Relaxed structures: Au3Ir on amorphous HfSiO4

The learned potential PET-MAD made the oxide and the electrode by melting and quenching. DFT then relaxed the atoms toward forces of 0.1 eV/Å.

A periodic stack of oxide and electrode (Au56Hf19Ir19O76Si19), relaxed in r2SCAN:
189
Lattice="10.5 0 0 0 10.5 0 0 0 27.8707" pbc="T T T"
Hf 3.706 7.615 0.048
O 7.205 6.667 0.051
O 6.775 1.975 0.33
O 0.813 0.646 0.479
Si 9.836 1.404 0.552
O 1.794 8.637 0.621
O 5.548 8.739 0.657
O 0.296 6.026 1.117
Si 6.886 7.857 1.115
Hf 10.185 7.901 1.14
Hf 5.641 0.481 1.15
O 8.312 8.638 1.179
O 3.921 6.232 1.391
O 5.92 4.496 1.515
O 3.377 3.556 1.6
O 3.635 0.539 1.681
O 8.874 4.313 1.919
Si 4.378 4.79 1.936
O 9.146 1.529 1.998
Hf 7.26 3.178 2.131
Hf 1.893 10.026 2.183
Si 10.016 5.329 2.358
O 10.476 9.411 2.52
O 6.886 10.39 2.47
O 5.523 1.99 2.567
O 6.647 7.231 2.6
O 9.246 6.752 2.839
Hf 3.667 2.165 3.025
O 2.714 8.532 3.131
Hf 8.7 10.247 3.239
O 0.507 4.934 3.547
O 4.241 4.672 3.586
O 1.97 0.856 3.705
Si 7.872 7.2 3.677
O 7.096 3.595 4.057
O 8.21 8.627 4.271
Si 2.816 8.089 4.694
O 7.624 6.084 4.782
O 9.161 0.713 4.875
O 4.057 7.037 4.904
O 3.891 1.651 4.999
Si 4.141 5.413 5.048
Si 2.689 0.607 5.229
Si 6.987 4.667 5.239
O 1.478 7.296 5.16
Hf 0.966 5.395 5.411
O 3.056 9.529 5.448
O 10.322 3.311 5.612
O 2.804 4.829 5.739
O 5.491 4.96 5.801
O 1.566 1.018 6.293
Hf 10.158 1.372 6.376
O 7.847 4.205 6.516
Si 9.416 4.004 6.823
O 10.211 5.394 6.989
O 9.435 2.695 7.787
Au 7.787 10.143 7.855
Au 10.373 9.66 8.435
Au 5.177 2.681 8.563
Au 5.432 7.81 8.653
Au 5.263 10.482 8.668
Au 6.264 5.214 8.895
Au 8.127 7.595 8.925
Au 2.539 10.256 8.881
Au 2.745 7.605 9.167
Au 2.546 2.468 9.252
Au 3.434 4.996 9.45
Au 10.454 1.719 9.744
Au 7.725 2.764 9.713
Au 0.181 7.262 9.933
Au 0.675 4.426 10.088
Au 8.284 0.12 10.507
Au 8.526 5.355 10.486
Au 4.024 0.856 11.084
Au 5.553 3.597 11.123
Au 5.148 6.676 11.112
Au 0.685 9.94 11.14
Au 5.973 9.28 11.381
Ir 2.147 6.153 11.653
Au 8.669 8.135 11.804
Au 1.5 2.183 11.957
Au 3.276 8.729 12
Au 9.173 3.025 12.117
Au 6.591 1.265 12.53
Ir 10.123 5.755 12.681
Ir 4.257 5.122 13.025
Ir 0.763 7.977 12.956
Ir 4.002 2.638 13.136
Au 7.191 6.183 13.062
Au 9.196 0.167 13.181
Ir 1.841 4.378 13.517
Au 1.506 0.111 13.783
Ir 6.335 3.754 13.767
Au 4.37 10.462 13.822
Au 6.963 8.906 13.946
Ir 2.755 6.843 14.065
Ir 0.089 2.405 14.481
Ir 8.951 4.443 14.508
Ir 7.945 1.991 14.844
Ir 2.624 2.595 15.301
Ir 5.14 5.635 15.28
Au 10.195 6.864 15.297
Ir 5.219 2.165 15.412
Au 4.603 8.262 15.508
Au 9.205 9.505 15.665
Ir 0.811 4.427 15.849
Au 7.473 6.868 15.83
Au 1.64 8.726 15.798
Au 6.6 10.478 16.203
Ir 6.946 3.935 16.277
Ir 2.608 5.998 16.361
Au 3.642 0.18 16.513
Au 0.79 0.807 16.559
Ir 9.397 2.982 16.712
Ir 4.102 3.968 16.818
Au 8.696 5.42 17.985
Au 5.952 8.258 17.968
Au 8.736 8.129 18.105
Au 3.204 8.163 18.224
Au 8.688 0.346 18.258
Au 5.895 5.586 18.256
Au 0.656 6.755 18.318
Au 5.809 2.854 18.667
Au 0.573 4.074 18.717
Au 0.658 9.382 18.709
Au 5.954 0.26 18.981
Au 3.097 5.529 18.995
Au 3.067 2.824 19.077
Au 3.171 0.171 19.232
Au 8.457 2.876 19.184
Au 0.607 1.48 19.295
O 6.303 5.96 20.5
O 7.419 8.656 20.546
Si 7.059 7.207 21.158
O 3.044 5.68 21.776
O 4.734 10.384 21.835
O 5.63 3.713 21.946
O 8.414 6.64 21.867
Hf 6.575 9.846 21.899
O 10.242 8.707 21.96
Hf 4.979 5.609 22.127
O 0.448 6.183 22.148
O 5.901 7.614 22.272
O 7.183 1.275 22.432
Si 9.787 7.234 22.394
Si 1.74 5.392 22.697
O 2.375 9.706 22.67
O 1.381 3.844 22.814
Si 6.523 2.794 22.887
Si 3.641 0.156 22.965
O 0.174 1.114 23.085
O 3.134 1.665 23.118
O 8.024 3.419 23.21
O 7.768 9.251 23.441
Hf 0.627 9.657 23.429
Hf 8.903 1.761 23.746
O 4.814 5.49 24.06
O 9.598 7.517 24.105
Hf 1.677 2.463 24.169
O 1.973 5.97 24.229
O 5.809 2.5 24.305
O 4.386 10.226 24.387
Si 8.04 8.113 24.554
O 7.247 6.764 24.809
O 10.078 2.854 25.023
O 1.404 8.617 25.006
O 10.11 10.42 25.33
O 7.827 1.12 25.407
O 2.591 3.564 25.467
O 2.277 0.77 25.614
Hf 3.585 5.239 25.564
Hf 0.69 6.767 25.701
Si 3.808 0.15 25.826
O 7.982 8.964 25.948
Si 8.677 10.407 26.107
Hf 6.214 2.476 26.247
O 10.098 5.194 26.198
Si 9.493 3.719 26.306
O 7.843 3.909 26.271
Hf 6.595 5.743 26.358
O 5.215 4.184 26.478
O 4.843 6.734 26.541
O 4.893 0.953 26.726
Hf 1.265 9.742 26.723
O 2.345 6.494 26.76
O 3.36 9.39 26.758
O 10.37 8.147 26.997
O 8.927 0.29 27.625
O 9.882 2.802 27.593

A periodic stack of oxide and electrode (Au56Hf19Ir19O76Si19), relaxed in r2SCAN:
189
Lattice="10.5 0 0 0 10.5 0 0 0 27.6159" pbc="T T T"
Hf 9.68 4.402 0.102
O 4.95 0.552 0.368
O 8.588 0.744 0.386
O 1.14 4.09 0.369
O 2.345 10.099 0.376
O 1.499 7.229 0.515
O 3.595 4.984 0.577
O 7.328 8.519 0.949
Hf 5.523 9.155 0.891
O 3.149 2.329 0.989
Si 2.541 3.882 1.095
Hf 0.951 9.067 1.222
Hf 8.389 7.017 1.584
Si 9.342 1.237 1.716
O 9.566 2.825 1.682
O 5.751 3.504 1.766
O 0.199 0.416 2.05
Hf 4.885 1.819 2.031
O 9.353 5.202 2.106
O 6.727 6.014 2.067
O 4.419 8.425 2.377
O 6.132 0.204 2.544
O 9.828 8.152 2.634
O 2.415 4.06 2.689
Si 6.204 4.694 2.808
O 8.508 1.07 3.111
O 2.133 9.603 3.102
Hf 9.306 3.846 3.59
Si 3.465 8.741 3.585
Si 7.287 0.121 3.678
O 7.364 3.969 3.676
O 4.95 5.077 3.788
O 7.752 9.082 3.892
O 4.422 1.906 3.959
Hf 0.955 0.453 4.102
O 0.771 2.518 4.101
Si 1.703 3.897 4.097
Si 9.271 8.525 4.149
O 0.534 5.012 4.264
O 2.836 7.457 4.35
O 4.242 9.637 4.703
O 10.111 9.749 4.772
O 9.223 7.197 5.038
O 6.918 0.826 5.072
O 2.868 4.033 5.201
Si 4.341 4.771 5.246
O 2.072 0.244 5.675
Hf 5.36 1.804 5.653
O 9.161 4.122 5.687
O 5.34 3.762 6.024
Si 2.894 7.14 5.953
Hf 10.172 5.795 6.068
O 4.144 6.116 6.129
Si 3.432 9.983 6.088
O 1.51 6.501 6.412
O 4.342 0.58 6.839
O 3.169 8.535 6.762
Ir 9.088 4.276 8.011
Au 10.408 1.665 8.101
Au 2.673 2.094 8.139
Au 6.23 4.261 8.118
Au 7.678 1.88 8.418
Au 8.741 6.952 8.361
Au 8.4 9.661 8.743
Au 0.97 6.784 8.97
Ir 0.928 3.951 9.083
Au 3.692 4.657 9.145
Au 0.641 9.625 9.111
Au 6.16 6.849 9.174
Au 5.732 9.587 9.358
Au 3.603 7.595 9.457
Au 5.156 2.021 9.611
Au 3.154 10.316 10.012
Ir 9.515 5.063 10.38
Ir 9.303 1.097 10.512
Ir 7.026 4.364 10.539
Ir 2.591 2.583 10.79
Au 9.524 7.985 10.845
Ir 1.83 5.201 11.114
Au 1.735 8.031 11.405
Ir 7.288 2.102 11.55
Ir 0.167 3.108 11.49
Au 4.791 5.76 11.493
Ir 1.053 0.688 11.574
Au 7.569 9.788 11.689
Au 7.48 6.643 11.962
Au 5.009 0.526 12.062
Au 4.697 3.189 12.345
Ir 8.585 4.082 12.603
Au 5.253 8.36 12.561
Au 0.059 6.19 12.992
Ir 9.472 1.467 13.063
Au 10.37 9.271 13.216
Au 2.815 9.735 13.174
Au 2.064 3.655 13.383
Au 2.987 6.543 13.376
Au 7.761 8.486 14.107
Au 6.9 0.874 14.183
Ir 5.857 6.263 14.215
Au 6.43 3.615 14.399
Au 1.213 1.248 14.542
Ir 8.371 5.573 14.565
Au 4.005 1.262 14.728
Ir 3.984 4.596 15.037
Au 4.333 8.861 15.323
Au 8.877 2.786 15.425
Au 0.298 4.715 15.432
Au 9.38 0.039 15.627
Au 9.988 7.527 15.633
Au 1.617 9.336 15.755
Au 2.197 6.672 15.986
Ir 2.315 3.058 16.108
Ir 7.278 6.949 16.34
Au 6.723 9.699 16.403
Ir 4.85 6.466 16.523
Au 5.838 2.05 16.599
Ir 3.925 4.31 17.573
Au 0.183 2.442 17.812
Au 9.16 5.363 17.86
Au 0.576 10.312 18.133
Au 3.015 1.556 18.209
Au 8.025 2.899 18.217
Au 1.322 4.864 18.219
Au 0.805 7.599 18.315
Au 8.386 0.213 18.395
Au 6.448 5.284 18.444
Au 3.165 9.325 18.368
Au 8.597 7.988 18.466
Au 5.54 0.206 18.74
Au 5.795 8.028 18.668
Au 3.396 6.648 18.864
Au 5.421 2.852 19.212
O 0.072 1.12 20.818
O 0.817 8.97 20.993
O 10.033 3.794 21.169
O 4.645 2.954 21.528
O 7.529 4.794 21.536
O 9.691 6.43 21.469
Si 0.212 10.278 21.704
Si 0.258 2.473 21.753
O 1.898 2.677 21.805
Si 9.1 4.967 21.855
O 9.302 9.53 22.228
Si 3.391 2.339 22.365
Hf 5.798 4.372 22.397
Hf 0.313 7.679 22.48
O 3.577 0.753 22.61
O 4.546 5.817 22.706
O 2.338 8.169 22.935
O 1.045 0.01 23.122
O 9.98 1.983 23.097
O 1.197 5.938 23.395
O 9.323 4.849 23.48
O 3.639 3.15 23.776
O 6.761 0.081 23.857
Hf 3.16 6.596 23.855
Hf 8.375 9.393 23.948
Hf 2.984 9.886 23.87
O 7.161 7.834 24.121
O 6.49 3.998 24.159
O 1.029 3.499 24.261
Si 0.242 4.871 24.253
O 9.983 8.036 24.373
O 4.46 8.186 24.432
Hf 0.504 1.608 24.78
Si 5.915 7.859 25.157
O 9.231 0.22 25.305
Si 6.084 0.252 25.299
O 4.472 0.428 25.267
Si 3.333 3.522 25.327
O 1.934 0.145 25.384
O 3.189 5.157 25.411
O 2.066 7.427 25.585
O 10.491 5.358 25.781
O 5.836 6.394 25.872
O 2.257 2.505 26.011
Hf 6.244 4.419 26.02
O 6.995 1.372 26.094
O 6.302 9.257 26.058
O 4.669 3.19 26.216
Hf 0.136 7.441 26.243
O 9.734 2.397 26.302
Si 8.59 1.227 26.45
Hf 3.223 0.929 26.914
O 7.803 4.058 27.079
Hf 3.12 6.614 27.165
O 10.235 9.028 27.333
O 4.401 8.008 27.37
O 9.227 6.469 27.509

A periodic stack of oxide and electrode (Au56Hf19Ir19O76Si19), relaxed in r2SCAN:
189
Lattice="10.5 0 0 0 10.5 0 0 0 27.2376" pbc="T T T"
O 5.386 9.627 0.015
Hf 1 2.229 0.25
O 3.027 5.506 0.454
O 9.597 2.03 0.577
Hf 9.954 6.487 0.653
Si 1.878 9.146 0.765
O 0.913 7.866 0.859
O 7.871 9.908 0.976
O 5.155 7.263 1.222
Si 4.862 8.851 1.361
O 1.066 10.48 1.397
O 8.505 7.299 1.534
O 3.271 9.014 1.611
O 1.972 2.658 1.931
O 7.423 3.021 1.971
O 0.009 5.127 1.982
Hf 4.091 5.859 2
O 4.542 3.681 2.08
O 5.775 9.361 2.593
Si 6.096 3.632 2.676
Hf 7.952 8.84 2.7
Si 3.317 2.648 2.752
O 4.105 1.271 2.894
O 6.197 5.258 2.917
Si 0.415 10.436 2.979
O 9.821 9.275 3.113
O 10.187 1.328 3.348
O 2.951 6.52 3.417
Si 10.247 5.188 3.565
O 7.458 0.269 3.844
Hf 8.394 1.991 3.797
O 8.649 5.024 3.849
O 1.685 10.149 3.925
O 6.131 2.746 4.018
Hf 5.372 0.336 4.085
O 7.374 7.407 4.102
O 3.064 3.408 4.161
Si 7.249 5.831 4.169
O 0.376 6.56 4.171
O 0.445 3.943 4.355
Si 1.926 6.694 4.675
O 4.156 9.444 4.682
Si 2.615 9.583 5.131
Si 1.857 3.873 5.177
O 6.608 5.112 5.453
O 2.097 8.068 5.484
O 8.169 2.456 5.627
O 2.185 5.405 5.648
O 5.192 1.284 5.901
Hf 6.288 3.243 6.105
O 2.568 0.114 6.358
O 1.842 2.831 6.38
O 4.517 3.51 6.902
Hf 3.471 1.821 6.974
Au 8.78 7.898 7.211
Au 9.423 0.126 7.599
Au 6.648 0.42 8.215
Au 9.988 2.844 8.219
Au 6.042 8.25 8.203
Au 1.093 5.857 8.368
Au 8.932 5.482 8.458
Au 0.652 8.551 8.526
Au 6.242 5.575 8.57
Au 3.333 7.779 8.563
Au 7.269 3.074 8.765
Au 3.615 5.112 9.136
Au 4.003 10.384 9.082
Au 1.114 0.803 9.336
Au 8.313 8.891 9.639
Au 3.53 2.469 9.778
Ir 8.739 1.099 10.04
Au 1.172 3.843 10.213
Au 5.082 7.372 10.735
Au 5.995 1.27 10.754
Au 2.141 9.034 10.842
Au 8.921 4.009 10.92
Au 0.157 6.696 10.901
Au 5.845 4.236 11.034
Au 7.854 6.694 11.329
Au 9.942 9.445 11.708
Au 0.192 1.705 11.842
Au 3.487 0.723 12
Au 3.254 4.355 12.09
Au 7.154 9.379 12.07
Au 8.008 1.7 12.603
Au 2.516 7.009 12.631
Au 0.504 4.559 12.905
Ir 5.451 6.147 13.097
Au 4.645 8.864 13.073
Ir 7.579 4.63 13.178
Au 5.273 2.456 13.251
Au 1.428 9.969 13.454
Au 10.378 7.296 13.605
Ir 2.016 2.369 13.693
Ir 7.736 7.045 14.238
Ir 8.81 9.452 14.369
Au 6.318 0.142 14.509
Ir 10.112 1.388 14.524
Ir 3.416 5.533 14.731
Au 3.695 0.369 14.972
Ir 7.91 2.893 15.023
Ir 5.843 4.449 15.107
Ir 9.33 5.021 15.098
Au 2.937 8.267 15.239
Ir 3.76 3.059 15.477
Ir 5.352 7.041 15.46
Ir 1.381 4.198 15.555
Au 0.442 9.472 16.028
Ir 1.608 1.649 16.121
Ir 8.318 0.633 16.248
Au 0.807 6.741 16.206
Ir 7.235 8.68 16.226
Ir 9.837 2.909 16.581
Ir 7.4 5.971 16.569
Au 6.153 2.46 17.137
Au 4.593 9.601 17.302
Au 4.208 4.716 17.706
Au 9.231 7.703 17.814
Au 3.656 1.789 18.006
Au 2.962 7.256 17.987
Au 1.525 4.769 18.165
Au 2.025 9.968 18.175
Au 9.314 4.956 18.29
Au 5.725 7.298 18.281
Au 9.724 10.318 18.43
Au 6.916 10.414 18.449
Au 0.885 2.071 18.716
Au 8.397 2.323 18.823
Au 6.676 4.746 18.875
O 1.402 5.199 20.41
O 0.582 8.142 20.483
Si 0.704 6.582 20.931
O 3.415 0.209 21.027
O 6.152 9.835 21.003
O 9.669 6.121 21.129
O 8.809 9.482 21.11
O 1.948 2.451 21.446
O 0.751 0.03 21.458
O 6.416 4.613 21.586
Si 10.36 9.179 21.557
O 4.214 8.243 21.718
Si 4.619 9.791 21.655
Si 2.106 0.871 21.751
Si 7.397 9.057 21.763
O 7.2 7.458 21.928
Hf 8.035 5.584 22.055
Hf 1.687 4.289 22.318
O 1.663 6.674 22.293
O 3.525 4.96 22.415
O 8.827 3.891 22.908
O 10.234 8.487 23.018
O 8.167 1.177 23.084
O 4.798 10.449 23.132
Hf 5.234 4.256 23.153
Hf 3.678 7.072 23.225
O 2.296 0.769 23.426
O 7.214 9.386 23.373
O 0.069 2.132 23.454
Si 8.976 2.425 23.571
O 6.095 2.605 23.624
O 0.399 5.222 23.722
O 5.461 6.137 23.77
O 2.35 8.613 23.838
Hf 6.441 0.773 24.082
O 2.206 3.294 24.143
O 8.087 6.088 24.086
Hf 0.82 7.267 24.185
Si 1.425 1.883 24.296
Hf 6.731 7.664 24.344
O 4.792 8.356 24.637
O 2.579 6.273 24.817
Hf 3.471 9.877 24.916
Hf 9.428 4.872 25.063
O 8.704 2.872 25.154
O 4.505 3.986 25.196
O 4.577 1.142 25.347
O 1.232 1.241 25.728
O 10.221 6.671 25.796
O 7.246 0.518 25.912
Hf 2.625 4.631 25.981
O 7.338 8.367 26.042
Si 4.617 2.593 26.116
O 0.741 3.989 26.41
O 2.391 9.438 26.495
O 3.179 2.759 26.86
Si 7.017 9.731 26.891
O 5.977 2.755 26.951
O 8.609 4.792 26.955
Hf 7.99 2.882 27.146

A periodic stack of oxide and electrode (Au56Hf19Ir19O76Si19), relaxed in r2SCAN:
189
Lattice="10.5 0 0 0 10.5 0 0 0 27.1524" pbc="T T T"
O 9.105 2.067 0.067
O 3.642 3.319 0.088
Si 0.104 1.626 0.416
O 9.478 6.494 0.37
O 3.282 10.11 0.495
O 0.105 0.003 0.64
Hf 4.663 1.541 0.611
O 6.417 2.461 0.574
O 1.501 4.774 0.867
Si 7.937 2.684 1.002
O 8.259 4.222 1.222
Hf 0.689 6.524 1.196
O 6.823 7.407 1.256
O 9.396 8.6 1.733
O 1.475 8.586 1.807
O 5.784 0.274 1.894
O 0.565 2.24 1.867
Si 3.031 9.287 1.885
O 3.677 5.337 1.992
Si 0.116 9.586 1.988
Hf 8.223 5.983 2.077
O 4.159 8.181 2.079
O 3.51 1.908 2.173
Hf 2.433 3.458 2.175
O 8.148 1.736 2.435
O 10.1 5.954 2.864
Si 6.729 0.981 2.984
O 2.891 10.203 3.185
Hf 5.715 8.197 3.329
O 0.102 10.408 3.36
O 7.327 4.942 3.546
Si 3.653 5.644 3.614
O 7.72 7.509 3.693
Hf 10.194 2.025 3.821
O 1.133 3.591 3.806
O 6.079 2.093 3.929
O 2.143 6.228 3.918
O 7.182 10.168 3.882
O 3.558 4.051 4.066
O 4.917 6.528 4.051
O 9.344 3.707 4.701
Hf 0.466 5.398 4.705
O 4.813 9.285 4.672
Si 3.49 10.208 4.707
Si 7.967 4.572 4.943
Si 8.632 7.607 5.032
O 10.203 8.037 4.979
O 3.801 1.22 5.219
O 1.006 1.469 5.225
O 9.099 0.633 5.272
O 8.778 5.998 5.51
Si 7.681 10.345 5.463
Hf 2.501 2.985 5.585
O 2.288 9.549 5.584
Hf 0.4 9.948 5.577
Hf 5.625 2.322 5.836
O 7.904 8.778 5.931
O 6.975 3.868 5.979
O 1.377 4.535 6.193
O 6.659 0.681 6.358
O 4.112 3.332 6.614
Au 7.688 4.569 8.346
Au 10.423 7.419 8.332
Au 10.056 10.13 8.266
Au 9.504 2.254 8.392
Au 0.342 4.667 8.446
Au 1.716 1.598 8.472
Au 2.193 9.338 8.636
Au 7.339 7.42 8.705
Au 4.338 0.654 8.757
Au 4.762 8.401 8.803
Au 5.155 5.719 8.915
Au 2.528 6.641 8.947
Au 2.966 3.932 9.154
Au 5.597 3.039 9.482
Au 6.878 10.161 9.491
Au 9.121 5.844 10.266
Ir 8.127 3.115 10.547
Au 9.092 8.644 10.507
Au 0.536 3.124 10.866
Au 1.131 0.479 11.061
Ir 8.872 0.807 11.086
Au 3.652 1.841 11.219
Au 1.412 8.294 11.252
Au 4.808 9.575 11.459
Au 4.142 4.767 11.582
Au 1.472 5.544 11.624
Ir 6.345 1.51 11.741
Au 6.881 6.87 11.666
Ir 6.679 4.115 12.432
Ir 7.381 9.618 12.454
Ir 9.229 4.37 12.554
Au 3.627 7.376 12.642
Au 9.833 7 12.744
Ir 9.929 9.805 12.955
Ir 9.823 1.947 13.147
Au 2.77 10.366 13.198
Au 2.039 2.69 13.288
Ir 4.94 2.703 13.678
Ir 5.593 0.168 13.939
Ir 5.919 7.951 14.009
Ir 5.144 5.379 14.094
Ir 7.716 5.927 14.213
Au 2.413 5.33 14.272
Au 1.322 8.166 14.27
Ir 8.128 0.563 14.49
Ir 8.025 3.244 14.478
Ir 8.441 8.398 14.591
Au 10.268 5.248 14.995
Au 0.684 0.474 15.139
Au 3.707 9.014 15.446
Au 3.452 1.24 15.631
Ir 6.198 1.878 15.796
Ir 4.073 3.893 15.922
Au 1.347 3.161 15.974
Ir 6.54 4.497 16.099
Au 6.394 9.495 16.325
Au 4.969 6.794 16.413
Au 9.235 2.059 16.514
Au 2.139 6.846 16.632
Au 10.379 8.547 16.561
Au 7.919 6.719 16.904
Au 10.348 5.842 17.823
Au 2.094 9.334 18.123
Au 8.336 9.125 18.195
Au 7.215 1.173 18.252
Au 2.353 1.609 18.293
Au 4.892 2.723 18.331
Au 7.967 4.005 18.334
Au 2.591 4.514 18.301
Au 4.607 10.44 18.305
Au 10.35 0.446 18.403
Au 0.097 3.256 18.63
Au 5.538 5.301 18.74
Au 5.91 8.045 18.776
Au 3.39 7.059 19.037
O 0.003 7.796 20.247
O 6.817 0.911 20.895
O 4.851 2.711 20.918
O 8.29 9.261 20.855
Si 9.783 8.89 21.24
Si 0.651 6.972 21.542
O 0.496 5.406 21.562
Si 6.202 2.222 21.652
O 1.76 2.828 21.662
O 5.839 9.047 21.711
Si 7.133 10.04 21.693
O 0.217 10.082 21.73
O 7.353 3.317 21.931
O 1.948 7.759 22.04
O 3.184 0.271 22.3
Hf 3.469 2.228 22.368
O 9.87 7.721 22.509
O 3.285 4.644 22.747
O 4.647 6.967 22.946
Hf 1.774 9.645 22.89
Hf 1.228 4.179 22.974
O 5.585 1.801 23.139
Si 5.746 8.148 23.072
O 7.642 10.354 23.181
O 7.195 7.503 23.306
Si 4.306 5.527 23.603
Hf 7.335 3.813 23.846
O 0.147 2.875 24.075
O 5.617 4.756 24.075
O 8.753 5.103 24.144
O 2.632 2.633 24.25
Hf 8.859 7.023 24.217
O 5.287 9.219 24.24
O 0.928 6.083 24.275
O 1.296 0.341 24.442
O 2.465 8.411 24.649
Hf 6.664 0.575 24.78
Si 1.251 1.919 24.786
O 7.493 2.306 25.026
O 3.44 5.904 25.011
Si 2.041 6.877 25.085
O 9.803 8.299 25.451
Hf 3.928 9.397 25.765
O 4.829 0.694 25.861
O 7.407 7.221 25.95
O 7.541 10.067 26.266
O 1.14 2.022 26.422
O 4.89 7.97 26.611
O 2.029 6.9 26.724
Si 6.137 6.999 26.946
Hf 8.63 8.601 26.932
O 5.54 5.523 27.015
Hf 3.585 5.223 27.105

A periodic stack of oxide and electrode (Au56Hf19Ir19O76Si19), relaxed in r2SCAN:
189
Lattice="10.5 0 0 0 10.5 0 0 0 28.2748" pbc="T T T"
O 3.183 0.318 0.102
O 1.02 9.235 0.069
Hf 7.905 5.64 0.188
O 9.698 2.486 0.281
O 4.05 7.887 0.375
O 6.577 4.259 0.602
Si 5.291 3.38 0.981
O 3.869 4.27 1.042
O 8.968 10.019 1.168
Hf 0.469 6.272 1.417
O 2.555 6.221 1.623
O 7.165 6.93 1.74
Si 1.232 9.396 1.679
Hf 9.485 1.381 1.813
O 9.274 5.304 1.9
Si 4.154 8.397 1.987
Hf 7.328 8.923 1.965
O 5.451 9.393 2.089
O 1.23 4.169 2.153
Si 2.765 4.712 2.23
O 0.244 8.203 2.246
O 2.729 9.134 2.2
O 0.759 0.358 2.273
O 5.501 2.828 2.473
O 7.678 1.386 2.651
O 4.448 7.227 3.048
Si 6.823 2.553 3.4
O 10.153 2.308 3.527
O 0.751 6.199 3.534
O 7.696 3.935 3.557
Hf 7.498 6.007 3.627
O 8.294 8.17 3.642
O 3.404 4.454 3.67
Hf 10.276 4.391 3.771
O 2.961 1.473 4.237
Hf 1.089 1.058 4.283
Hf 10.159 7.729 4.314
O 0.981 9.461 4.471
O 9.148 5.873 4.722
O 6.222 2.038 4.8
O 3.976 9.149 4.894
O 6.183 6.251 4.972
O 1.214 3.923 5.084
Hf 4.445 7.169 5.068
Si 2.739 4.499 5.206
Hf 4.397 1.824 5.481
O 2.927 6.033 5.638
O 3.671 3.517 6.1
O 0.546 0.645 6.17
Si 0.835 9.539 6.161
O 10.26 8.337 6.251
Si 3.811 9.399 6.489
O 4.297 0.408 6.84
O 2.235 9.219 6.896
O 4.67 8.117 6.987
Au 6.055 4.566 8.58
Au 5.521 7.461 8.973
Au 0.382 7.338 9.123
Au 1.067 4.602 9.22
Au 8.869 4.998 9.196
Au 4.075 1.021 9.259
Au 9.79 10.081 9.309
Au 6.683 10.153 9.302
Au 8.243 7.79 9.423
Au 1.41 1.855 9.497
Au 9.139 2.257 9.571
Au 3.682 3.888 9.71
Au 2.991 6.72 9.72
Au 2.027 9.6 9.746
Au 6.411 2.302 10.107
Ir 6.756 5.872 10.717
Au 4.572 9.512 11.125
Au 8.076 0.391 11.567
Au 0.166 3.394 11.694
Au 1.053 6.196 11.661
Au 4.11 1.741 11.847
Au 9.911 8.67 11.769
Au 0.872 0.587 11.947
Ir 7.945 3.782 11.853
Ir 4.708 6.879 11.854
Ir 5.329 4.283 12.096
Ir 8.889 6.133 12.059
Ir 6.903 8.151 12.065
Au 2.67 4.03 12.443
Au 2.275 8.568 12.519
Au 5.967 0.501 13.457
Ir 4.866 8.545 13.844
Au 8.415 1.802 13.9
Ir 9.545 4.452 13.93
Au 2.949 0.281 13.964
Ir 8.151 9.325 13.978
Ir 6.935 4.195 14.089
Ir 5.018 5.919 14.138
Au 2.398 6.276 14.069
Ir 10.211 7.05 14.112
Ir 7.554 6.736 14.163
Ir 0.187 9.709 14.218
Au 0.746 2.129 14.274
Au 4.497 2.859 14.358
Au 1.162 4.466 15.807
Ir 6.643 8.423 15.942
Au 6.91 0.582 16.143
Ir 9.146 5.918 16.129
Ir 4.212 7.413 16.11
Ir 9.349 8.477 16.142
Au 9.624 0.621 16.309
Au 2.738 2.131 16.319
Ir 6.448 5.897 16.327
Au 1.427 7.302 16.346
Au 4.37 10.201 16.282
Au 9.246 3.256 16.417
Au 3.807 4.72 16.449
Au 6.373 3.176 16.495
Au 1.663 10.044 16.466
Au 0.37 5.57 18.541
Au 5.334 8.236 18.539
Au 8.048 8.327 18.539
Au 8.19 5.69 18.665
Au 8.034 0.438 18.841
Au 5.485 5.579 18.82
Au 2.891 6.825 18.775
Au 0.286 8.21 18.783
Au 7.957 3.066 18.945
Au 0.258 0.346 18.953
Au 5.236 2.919 19.008
Au 0.19 2.976 19.014
Au 5.326 0.303 19.069
Au 2.764 1.577 19.095
Au 2.745 4.205 19.136
Au 2.815 9.451 19.096
O 5.068 5.531 21.11
O 9.541 9.122 21.326
O 7.796 6.988 21.53
O 1.724 0.805 21.85
Hf 3.575 4.484 21.906
Hf 10.323 0.327 21.96
O 10.371 6.734 22.08
Si 9.125 7.758 22.055
O 7.445 3.945 22.241
O 9.114 1.831 22.257
O 3.68 2.575 22.268
O 1.908 5.249 22.436
Hf 6.577 5.674 22.398
Si 2.903 1.272 22.84
O 10.01 4.214 22.844
Si 8.735 3.243 22.908
Si 0.433 5.529 22.987
O 3.945 0.071 23.15
O 4.771 5.179 23.566
O 8.842 8.188 23.604
O 6.206 8.667 23.704
O 0.015 10.275 23.836
O 2.214 1.647 24.269
O 7.148 6.289 24.254
Si 7.456 7.858 24.317
O 6.561 1.028 24.435
O 8.303 3.034 24.512
Hf 5.211 10.15 24.529
O 0.465 5.914 24.564
O 2.971 4.008 24.8
Si 4.499 4.522 25.042
Si 6.915 2.391 25.203
O 5.626 3.364 25.203
Si 0.342 9.91 25.341
Si 2.095 2.783 25.387
O 0.555 3.106 25.64
O 1.91 9.916 25.696
O 7.653 8.441 25.871
O 10.347 8.407 25.913
O 4.353 0.505 26.203
O 5.043 8.643 26.29
O 9.902 0.27 26.425
O 4.386 5.35 26.422
Hf 0.317 6.461 26.392
O 7.524 2.189 26.673
Hf 9.391 2.917 26.667
O 2.281 7.349 26.653
O 2.748 2.471 26.848
O 9.151 4.9 26.97
Si 6.433 8.138 26.96
Hf 3.077 9.268 27.115
Si 3.842 1.441 27.431
O 6.577 6.612 27.377
Hf 9.305 9.191 27.58
O 1.283 5.46 27.889
Hf 3.267 6.108 27.853
O 9.605 7.177 28.137
O 7.18 9.019 28.137
O 5.025 2.238 28.17
